Relaxed structures: P-6m2 InSe(0001) on P212121 BaSiO3(001)

7 cells of InSe(0001) on 4 of BaSiO3(001), with [1-540] along [210]; the film is strained by +4.7% and −0.9% in the plane and −1.2% along its normal. The learned potential PET-MAD placed the film on the substrate, for up to three pairs of terminations. DFT then relaxed up to 6 Å on each side of the interface, with the rest of the substrate held and the rest of the film rigid, and the same atoms of each slab alone.

The interface (24 Ba, 56 In, 72 O, 56 Se and 24 Si atoms), relaxed in r2SCAN+rVV10:
232
Lattice="9.1388 5.5765 0 -9.1388 5.5765 0 0 0 64" pbc="T T F"
O -1.097 2.272 7.26
O 3.473 2.272 7.26
O -1.097 7.848 7.26
O 3.473 7.848 7.26
Ba -3.311 3.793 7.55
Ba 1.258 3.793 7.55
Ba 5.828 3.793 7.55
Ba 1.258 9.37 7.55
O -5.672 5.154 8.047
O -1.102 5.154 8.047
O 3.467 5.154 8.047
O 8.037 5.154 8.047
Si -0.798 1.128 8.316
Si -5.368 6.704 8.316
Si -0.798 6.704 8.316
Si 3.771 6.704 8.316
O 0.84 1.173 8.697
O -3.729 6.75 8.697
O 0.84 6.75 8.697
O 5.41 6.75 8.697
O -1.443 1.515 9.826
O -6.013 7.092 9.826
O -1.443 7.092 9.826
O 3.126 7.092 9.826
Si 1.502 1.656 10.145
Si -3.067 7.233 10.145
Si 1.502 7.233 10.145
Si 6.072 7.233 10.145
O -3.364 3.227 10.334
O 1.205 3.227 10.334
O -3.364 8.803 10.334
O 1.205 8.804 10.334
Ba -5.594 4.535 11
Ba -1.025 4.535 11
Ba 3.545 4.535 11
Ba -1.025 10.111 11
O -7.98 6.241 11.349
O -3.41 6.241 11.349
O 1.159 6.241 11.349
O 5.729 6.241 11.349
O -1.158 3.43 13.384
O 3.412 3.43 13.384
O -1.158 9.006 13.384
O 3.412 9.006 13.384
Ba 1.054 1.756 13.707
Ba -3.515 7.333 13.707
Ba 1.054 7.333 13.707
Ba 5.624 7.333 13.707
O -5.74 6.024 14.294
O -1.171 6.024 14.294
O 3.398 6.024 14.294
O 7.968 6.024 14.294
Si -6.04 4.471 14.557
Si -1.471 4.471 14.557
Si 3.098 4.471 14.557
Si -1.471 10.048 14.557
O -3.093 4.358 14.926
O 1.476 4.358 14.926
O 6.045 4.358 14.926
O 1.476 9.934 14.926
O -5.378 4.007 16.016
O -0.809 4.007 16.016
O 3.761 4.007 16.016
O -0.809 9.584 16.016
Si -3.756 3.893 16.384
Si 0.814 3.893 16.384
Si 5.383 3.893 16.384
Si 0.814 9.47 16.384
O -3.456 2.341 16.648
O 1.114 2.341 16.648
O -3.456 7.917 16.648
O 1.114 7.917 16.648
Ba -1.231 1.032 17.235
Ba -5.8 6.609 17.235
Ba -1.231 6.609 17.235
Ba 3.339 6.609 17.235
O -8.012 4.935 17.558
O -3.443 4.935 17.558
O 1.127 4.935 17.558
O 5.696 4.935 17.558
O -1.098 2.126 19.607
O 3.459 2.129 19.602
O -1.097 7.712 19.59
O 3.485 7.708 19.595
Ba -3.304 3.81 19.924
Ba 1.269 3.811 19.928
Ba 5.837 3.812 19.928
Ba 1.263 9.388 19.925
O -5.649 5.125 20.586
O -1.074 5.131 20.573
O 3.498 5.133 20.591
O 8.061 5.126 20.603
Si -0.773 1.116 20.805
Si -5.345 6.692 20.793
Si -0.767 6.697 20.781
Si 3.806 6.699 20.793
O 0.851 1.235 21.143
O -3.719 6.809 21.116
O 0.858 6.818 21.111
O 5.428 6.823 21.14
O -6.006 7.165 22.249
O -1.43 7.172 22.232
O 3.14 7.188 22.238
O -1.435 1.601 22.255
Si 1.498 1.669 22.634
Si 1.502 7.243 22.608
Si 6.068 7.235 22.64
Si -3.068 7.253 22.604
O 1.199 3.23 22.849
O -3.368 8.818 22.798
O 1.192 8.803 22.83
O -3.378 3.215 22.886
Ba -5.606 4.547 23.348
Ba -1.034 4.544 23.335
Ba 3.549 4.547 23.357
Ba -1.021 10.128 23.372
O 1.207 6.13 23.699
O 5.773 6.115 23.728
O -7.947 6.151 23.747
O -3.375 6.165 23.717
Se -1.526 1.74 26.369
Se 2.406 2.538 26.384
Se 3.659 6.505 26.426
Se -2.831 8.891 26.406
Se 1.076 9.656 26.439
Se -4.158 4.854 26.521
Se -0.265 5.681 26.528
In 0.67 0.898 27.579
In 5.889 5.688 27.593
In -4.558 7.261 27.632
In -1.942 4.019 27.723
In 1.983 4.859 27.668
In -0.658 8.062 27.684
In 3.253 8.818 27.718
In 0.659 0.878 30.407
In 5.882 5.656 30.413
In -4.564 7.249 30.436
In -1.958 4.044 30.484
In 1.964 4.85 30.452
In -0.651 8.04 30.465
In 3.261 8.826 30.483
Se -1.545 1.703 31.668
Se 2.371 2.5 31.668
Se -4.156 4.89 31.668
Se -0.24 5.686 31.668
Se 3.677 6.483 31.668
Se -2.851 8.873 31.668
Se 1.066 9.67 31.668
Se 0.648 0.877 34.771
Se -1.963 4.064 34.771
Se 1.954 4.861 34.771
Se 5.871 5.657 34.771
Se -4.574 7.251 34.771
Se -0.657 8.047 34.771
Se 3.26 8.844 34.771
In -3.68 2.436 35.995
In 0.236 3.233 35.995
In 4.153 4.03 35.995
In -6.291 5.623 35.995
In -2.375 6.42 35.995
In 1.542 7.216 35.995
In -1.069 10.403 35.995
In -3.681 2.445 38.786
In 0.235 3.241 38.786
In 4.152 4.038 38.786
In -6.293 5.631 38.786
In -2.376 6.428 38.786
In 1.541 7.224 38.786
In -1.07 10.411 38.786
Se 0.647 0.884 40.01
Se -1.964 4.071 40.01
Se 1.953 4.867 40.01
Se 5.869 5.664 40.01
Se -4.575 7.257 40.01
Se -0.659 8.054 40.01
Se 3.258 8.851 40.01
Se -1.544 1.696 43.111
Se 2.373 2.492 43.111
Se -4.155 4.882 43.111
Se -0.238 5.679 43.111
Se 3.678 6.476 43.111
Se -2.849 8.866 43.111
Se 1.067 9.662 43.111
In 0.657 0.862 44.334
In -1.954 4.049 44.334
In 1.962 4.845 44.334
In 5.879 5.642 44.334
In -4.565 7.235 44.334
In -0.649 8.032 44.334
In 3.268 8.829 44.334
In 0.656 0.871 47.125
In -1.955 4.057 47.125
In 1.962 4.854 47.125
In 5.878 5.651 47.125
In -4.566 7.244 47.125
In -0.65 8.041 47.125
In 3.267 8.837 47.125
Se -1.545 1.703 48.35
Se 2.371 2.5 48.35
Se -4.156 4.89 48.35
Se -0.24 5.686 48.35
Se 3.677 6.483 48.35
Se -2.851 8.873 48.35
Se 1.066 9.67 48.35
Se 0.648 0.877 51.453
Se -1.963 4.064 51.453
Se 1.954 4.861 51.453
Se 5.871 5.657 51.453
Se -4.574 7.251 51.453
Se -0.657 8.047 51.453
Se 3.26 8.844 51.453
In -3.68 2.436 52.677
In 0.236 3.233 52.677
In 4.153 4.03 52.677
In -6.291 5.623 52.677
In -2.375 6.42 52.677
In 1.542 7.216 52.677
In -1.069 10.403 52.677
In -3.673 2.445 55.469
In 0.244 3.242 55.469
In 4.16 4.038 55.469
In -6.284 5.632 55.469
In -2.367 6.428 55.469
In 1.549 7.225 55.469
In -1.062 10.411 55.469
Se 0.654 0.885 56.695
Se -1.957 4.072 56.695
Se 1.96 4.868 56.695
Se 5.877 5.665 56.695
Se -4.568 7.258 56.695
Se -0.651 8.055 56.695
Se 3.266 8.851 56.695

The strained slab of P-6m2 InSe(0001) alone (56 In and 56 Se atoms), relaxed in r2SCAN+rVV10:
112
Lattice="9.1388 5.5765 0 -9.1388 5.5765 0 0 0 44.8" pbc="T T F"
Se -1.547 1.705 7.262
Se 2.37 2.502 7.262
Se -4.158 4.892 7.262
Se -0.241 5.689 7.261
Se 3.676 6.484 7.262
Se -2.853 8.875 7.261
Se 1.065 9.672 7.262
In 0.654 0.873 8.489
In -1.958 4.06 8.489
In 1.959 4.857 8.489
In 5.876 5.653 8.489
In -4.569 7.246 8.489
In -0.652 8.043 8.489
In 3.265 8.84 8.489
In 0.651 0.864 11.288
In -1.96 4.05 11.288
In 1.956 4.847 11.288
In 5.873 5.644 11.288
In -4.571 7.237 11.288
In -0.655 8.034 11.288
In 3.262 8.83 11.288
Se -1.552 1.699 12.511
Se 2.365 2.496 12.511
Se -4.163 4.886 12.511
Se -0.246 5.682 12.511
Se 3.67 6.479 12.511
Se -2.857 8.869 12.511
Se 1.059 9.666 12.511
Se 0.642 0.873 15.614
Se -1.969 4.06 15.614
Se 1.947 4.857 15.614
Se 5.864 5.653 15.614
Se -4.58 7.247 15.614
Se -0.664 8.043 15.614
Se 3.253 8.84 15.614
In -3.687 2.432 16.838
In 0.23 3.229 16.838
In 4.146 4.026 16.838
In -6.298 5.619 16.838
In -2.381 6.415 16.838
In 1.535 7.212 16.838
In -1.076 10.399 16.838
In -3.688 2.441 19.629
In 0.229 3.237 19.629
In 4.145 4.034 19.629
In -6.299 5.627 19.629
In -2.382 6.424 19.629
In 1.534 7.221 19.629
In -1.077 10.407 19.629
Se 0.64 0.88 20.853
Se -1.971 4.067 20.853
Se 1.946 4.863 20.853
Se 5.863 5.66 20.853
Se -4.582 7.253 20.853
Se -0.665 8.05 20.853
Se 3.252 8.847 20.853
Se -1.551 1.692 23.954
Se 2.366 2.488 23.954
Se -4.162 4.878 23.954
Se -0.245 5.675 23.954
Se 3.672 6.472 23.954
Se -2.856 8.862 23.954
Se 1.061 9.658 23.954
In 0.65 0.858 25.178
In -1.961 4.045 25.178
In 1.956 4.841 25.178
In 5.872 5.638 25.178
In -4.572 7.231 25.178
In -0.655 8.028 25.178
In 3.261 8.825 25.178
In 0.649 0.867 27.968
In -1.962 4.053 27.968
In 1.955 4.85 27.968
In 5.872 5.647 27.968
In -4.573 7.24 27.968
In -0.656 8.037 27.968
In 3.26 8.833 27.968
Se -1.552 1.699 29.193
Se 2.365 2.496 29.193
Se -4.163 4.886 29.193
Se -0.246 5.682 29.193
Se 3.67 6.479 29.193
Se -2.857 8.869 29.193
Se 1.059 9.666 29.193
Se 0.642 0.873 32.297
Se -1.969 4.06 32.297
Se 1.947 4.857 32.297
Se 5.864 5.653 32.297
Se -4.58 7.247 32.297
Se -0.664 8.043 32.297
Se 3.253 8.84 32.297
In -3.687 2.432 33.521
In 0.23 3.229 33.521
In 4.146 4.026 33.521
In -6.298 5.619 33.521
In -2.381 6.415 33.521
In 1.535 7.212 33.521
In -1.076 10.399 33.521
In -3.679 2.441 36.312
In 0.237 3.238 36.312
In 4.154 4.034 36.312
In -6.291 5.628 36.312
In -2.374 6.424 36.312
In 1.543 7.221 36.312
In -1.068 10.407 36.312
Se 0.648 0.881 37.539
Se -1.963 4.068 37.539
Se 1.954 4.864 37.539
Se 5.87 5.661 37.539
Se -4.574 7.254 37.539
Se -0.658 8.051 37.539
Se 3.259 8.848 37.539
